Relaxed structures: Fm-3m TaC(100) on Fm-3m Cu(100)

5 cells of TaC(100) on 8 of Cu(100), with [031] along [001]; the film is strained by +1.3% and +1.3% in the plane and −0.1% along its normal. The learned potential PET-MAD placed the film on the substrate, for up to three pairs of terminations. DFT then relaxed up to 6 Å on each side of the interface, with the rest of the substrate held and the rest of the film rigid, and the same atoms of each slab alone.

The interface (30 C, 56 Cu and 30 Ta atoms), relaxed in r2SCAN+rVV10:
116
Lattice="5.0479 5.0479 0 -5.0479 5.0479 0 0 0 38.4" pbc="T T F"
Cu 0 2.523 7.277
Cu -2.524 5.047 7.277
Cu 0 5.047 7.277
Cu 2.524 5.047 7.277
Cu -2.524 7.571 7.277
Cu 0 7.571 7.277
Cu 2.524 7.571 7.277
Cu 0 10.095 7.277
Cu 1.261 1.261 8.995
Cu -1.263 3.784 8.995
Cu 1.261 3.784 8.995
Cu 3.785 3.785 8.995
Cu -1.263 6.308 8.995
Cu 1.261 6.308 8.995
Cu 3.785 6.308 8.995
Cu 1.261 8.832 8.995
Cu 0.001 0.001 10.772
Cu -2.523 2.525 10.772
Cu 0.001 2.525 10.772
Cu 2.525 2.525 10.772
Cu -2.523 5.049 10.772
Cu 0.001 5.049 10.772
Cu 2.525 5.049 10.772
Cu 0.001 7.573 10.772
Cu -1.262 1.262 12.526
Cu 1.262 1.262 12.526
Cu -3.786 3.786 12.526
Cu -1.262 3.786 12.526
Cu 1.262 3.786 12.526
Cu 3.786 3.786 12.526
Cu -1.262 6.31 12.526
Cu 1.262 6.31 12.526
Cu 0 2.522 14.307
Cu -2.525 5.047 14.26
Cu 2.525 5.048 14.26
Cu -0.016 5.081 14.296
Cu -2.491 7.587 14.297
Cu 0 7.573 14.325
Cu 2.49 7.555 14.297
Cu 0.016 10.062 14.297
Cu -1.342 3.821 15.993
Cu 1.3 3.865 15.994
Cu 3.749 6.229 15.998
Cu -3.706 6.27 15.998
Cu 1.214 6.313 16.165
Cu -1.261 6.358 16.164
Cu -1.215 8.833 16.168
Cu 1.259 8.786 16.169
Cu 0 2.523 17.444
Cu 0.108 0.136 17.902
Cu -2.389 2.421 17.894
Cu 2.386 2.631 17.892
Cu -0.101 4.911 17.883
Cu -2.518 5.045 17.866
Cu 2.521 5.051 17.866
Cu -0.005 7.569 18.06
C 2.026 3.503 19.924
C -1.003 4.565 19.92
C -4.084 5.525 19.927
C 2.986 6.584 19.922
Ta -0.019 2.521 20.083
Ta -3.09 3.57 20.137
Ta 3.981 4.496 20.138
Ta 1.031 5.591 20.137
Ta -1.995 6.52 20.139
C -0.018 7.568 20.053
C -0.018 2.521 22.213
C -3.045 3.536 22.249
Ta 1.986 3.522 22.247
Ta -1.02 4.525 22.246
C 4.014 4.541 22.249
C 0.997 5.548 22.249
Ta -4.065 5.564 22.246
C -2.039 6.554 22.25
Ta 3.025 6.567 22.245
Ta -0.018 7.569 22.278
Ta -0.019 2.521 24.439
Ta -3.051 3.533 24.447
Ta 4.017 4.536 24.447
Ta 0.995 5.554 24.447
Ta -2.033 6.555 24.447
C 2.001 3.529 24.457
C -1.026 4.54 24.456
C -4.058 5.55 24.457
C 3.011 6.561 24.456
C -0.018 7.569 24.476
C -0.018 2.521 26.67
C -3.047 3.53 26.67
Ta 2.001 3.53 26.67
Ta -1.028 4.54 26.67
C 4.02 4.54 26.67
Ta -4.056 5.549 26.67
C 0.992 5.549 26.67
C -2.037 6.559 26.67
Ta 3.011 6.559 26.67
Ta -0.018 7.569 26.67
Ta -0.018 2.52 28.837
Ta -3.046 3.529 28.837
Ta 4.021 4.539 28.837
Ta 0.992 5.549 28.837
Ta -2.037 6.558 28.837
C 2.002 3.528 28.91
C -1.027 4.538 28.91
C -4.055 5.548 28.91
C 3.012 6.557 28.91
C -0.017 7.567 28.91
Ta 2.004 3.532 30.962
Ta -1.024 4.542 30.962
Ta -4.053 5.551 30.962
Ta 3.014 6.561 30.962
Ta -0.015 7.571 30.962
C -0.015 2.521 31.174
C -3.044 3.53 31.174
C 4.024 4.54 31.174
C 0.995 5.549 31.174
C -2.034 6.559 31.174

The strained slab of Fm-3m TaC(100) alone (30 C and 30 Ta atoms), relaxed in r2SCAN+rVV10:
60
Lattice="5.0479 5.0479 0 -5.0479 5.0479 0 0 0 25.6" pbc="T T F"
C 1.997 3.527 7.217
C -1.032 4.536 7.217
C -4.061 5.546 7.217
C 3.006 6.555 7.217
C -0.022 7.565 7.217
Ta -0.023 2.517 7.394
Ta -3.051 3.526 7.394
Ta 4.016 4.536 7.394
Ta 0.987 5.546 7.394
Ta -2.042 6.555 7.394
C -0.023 2.517 9.45
C -3.051 3.526 9.45
Ta 1.996 3.527 9.516
Ta -1.032 4.536 9.516
C 4.016 4.536 9.45
Ta -4.061 5.546 9.516
C 0.987 5.545 9.45
C -2.042 6.555 9.45
Ta 3.006 6.555 9.516
Ta -0.023 7.565 9.516
Ta -0.022 2.52 11.666
Ta -3.05 3.529 11.666
C 1.998 3.53 11.713
C -1.031 4.539 11.713
Ta 4.017 4.539 11.666
C -4.06 5.549 11.713
Ta 0.988 5.548 11.666
Ta -2.041 6.558 11.666
C 3.007 6.558 11.713
C -0.022 7.568 11.713
C -0.022 2.517 13.906
C -3.051 3.526 13.906
Ta 1.997 3.526 13.906
Ta -1.032 4.536 13.906
C 4.016 4.536 13.906
Ta -4.061 5.546 13.906
C 0.987 5.546 13.906
C -2.041 6.555 13.906
Ta 3.006 6.555 13.906
Ta -0.022 7.565 13.906
Ta -0.022 2.516 16.072
Ta -3.05 3.526 16.072
C 1.998 3.525 16.146
C -1.031 4.534 16.146
Ta 4.016 4.535 16.072
C -4.06 5.544 16.146
Ta 0.988 5.545 16.072
Ta -2.041 6.554 16.072
C 3.007 6.553 16.146
C -0.021 7.563 16.146
Ta 2 3.529 18.197
Ta -1.029 4.538 18.197
Ta -4.057 5.548 18.197
Ta 3.01 6.557 18.197
Ta -0.019 7.567 18.197
C -0.019 2.517 18.41
C -3.048 3.526 18.41
C 4.019 4.536 18.41
C 0.991 5.546 18.41
C -2.038 6.555 18.41
